Relaxed surfaces of HfGe2 (Cmcm)

Miller indices refer to the conventional cell with roughly a = 3.8 Å, b = 15.0 Å, c = 3.8 Å. A slab's termination, or an adsorbate's site, needn't be the most stable one. Unless it was free, the lattice is the bulk crystal's, which may come from another functional.

A (010) slab with S added as an adsorbate (32 Ge, 16 Hf and 1 S atoms), relaxed in r2SCAN with the first 24 atoms held:
49
Lattice="0 7.5756 0 -7.4931 -3.7878 0 0 0 28.2694" pbc="T T F"
Ge -6.556 0 6.35
Ge -2.81 0 6.35
Ge -6.556 3.788 6.35
Ge -2.81 3.788 6.35
Hf -4.683 -1.894 6.986
Hf -4.683 1.894 6.986
Hf -0.937 1.894 6.986
Hf -0.937 5.682 6.986
Ge -6.556 -1.894 9.142
Ge -4.683 0 9.134
Ge -0.937 0 9.134
Ge -6.556 1.894 9.142
Ge -2.81 1.894 9.142
Ge -4.683 3.788 9.134
Ge -0.937 3.788 9.134
Ge -2.81 5.682 9.142
Hf -6.556 0 11.306
Hf -2.81 0 11.306
Hf -6.556 3.788 11.306
Hf -2.81 3.788 11.306
Ge -4.683 -1.894 11.984
Ge -4.683 1.894 11.984
Ge -0.937 1.894 11.984
Ge -0.937 5.682 11.984
Ge -6.556 -1.89 13.791
Ge -6.556 1.889 13.791
Ge -2.81 1.894 13.785
Ge -2.81 5.681 13.785
Hf -4.677 0 14.464
Hf -0.931 0 14.478
Hf -4.688 3.788 14.478
Hf -0.943 3.788 14.464
Ge -4.688 -1.876 16.633
Ge -6.556 0 16.634
Ge -2.799 0 16.641
Ge -4.688 1.876 16.633
Ge -0.932 1.911 16.632
Ge -2.821 3.788 16.641
Ge -0.932 5.664 16.632
Ge -6.556 3.788 16.682
Hf -6.557 -1.886 18.816
Hf -6.557 1.886 18.816
Hf -2.81 1.894 18.786
Hf -2.81 5.682 18.786
Ge -0.99 0 19.445
Ge -4.668 0 19.466
Ge -4.629 3.788 19.45
Ge -0.953 3.788 19.465
S -6.556 3.787 20.84

A (010) slab (32 Ge and 16 Hf atoms), relaxed in r2SCAN with the first 24 atoms held:
48
Lattice="0 7.5756 0 -7.4931 -3.7878 0 0 0 28.2694" pbc="T T F"
Ge -6.556 0 6.35
Ge -2.81 0 6.35
Ge -6.556 3.788 6.35
Ge -2.81 3.788 6.35
Hf -4.683 -1.894 6.986
Hf -4.683 1.894 6.986
Hf -0.937 1.894 6.986
Hf -0.937 5.682 6.986
Ge -6.556 -1.894 9.142
Ge -4.683 0 9.134
Ge -0.937 0 9.134
Ge -6.556 1.894 9.142
Ge -2.81 1.894 9.142
Ge -4.683 3.788 9.134
Ge -0.937 3.788 9.134
Ge -2.81 5.682 9.142
Hf -6.556 0 11.306
Hf -2.81 0 11.306
Hf -6.556 3.788 11.306
Hf -2.81 3.788 11.306
Ge -4.683 -1.894 11.984
Ge -4.683 1.894 11.984
Ge -0.937 1.894 11.984
Ge -0.937 5.682 11.984
Ge -6.556 -1.894 13.788
Ge -6.556 1.894 13.788
Ge -2.81 1.894 13.788
Ge -2.81 5.681 13.788
Hf -4.683 0 14.468
Hf -0.937 0 14.469
Hf -4.683 3.788 14.469
Hf -0.937 3.788 14.468
Ge -4.685 -1.894 16.634
Ge -6.556 0 16.645
Ge -2.81 0 16.644
Ge -4.685 1.894 16.634
Ge -0.935 1.894 16.634
Ge -6.556 3.788 16.646
Ge -2.81 3.788 16.644
Ge -0.935 5.681 16.634
Hf -6.557 -1.895 18.802
Hf -6.557 1.895 18.802
Hf -2.81 1.894 18.802
Hf -2.81 5.682 18.802
Ge -4.684 0 19.437
Ge -0.937 0 19.436
Ge -4.683 3.788 19.442
Ge -0.937 3.788 19.435
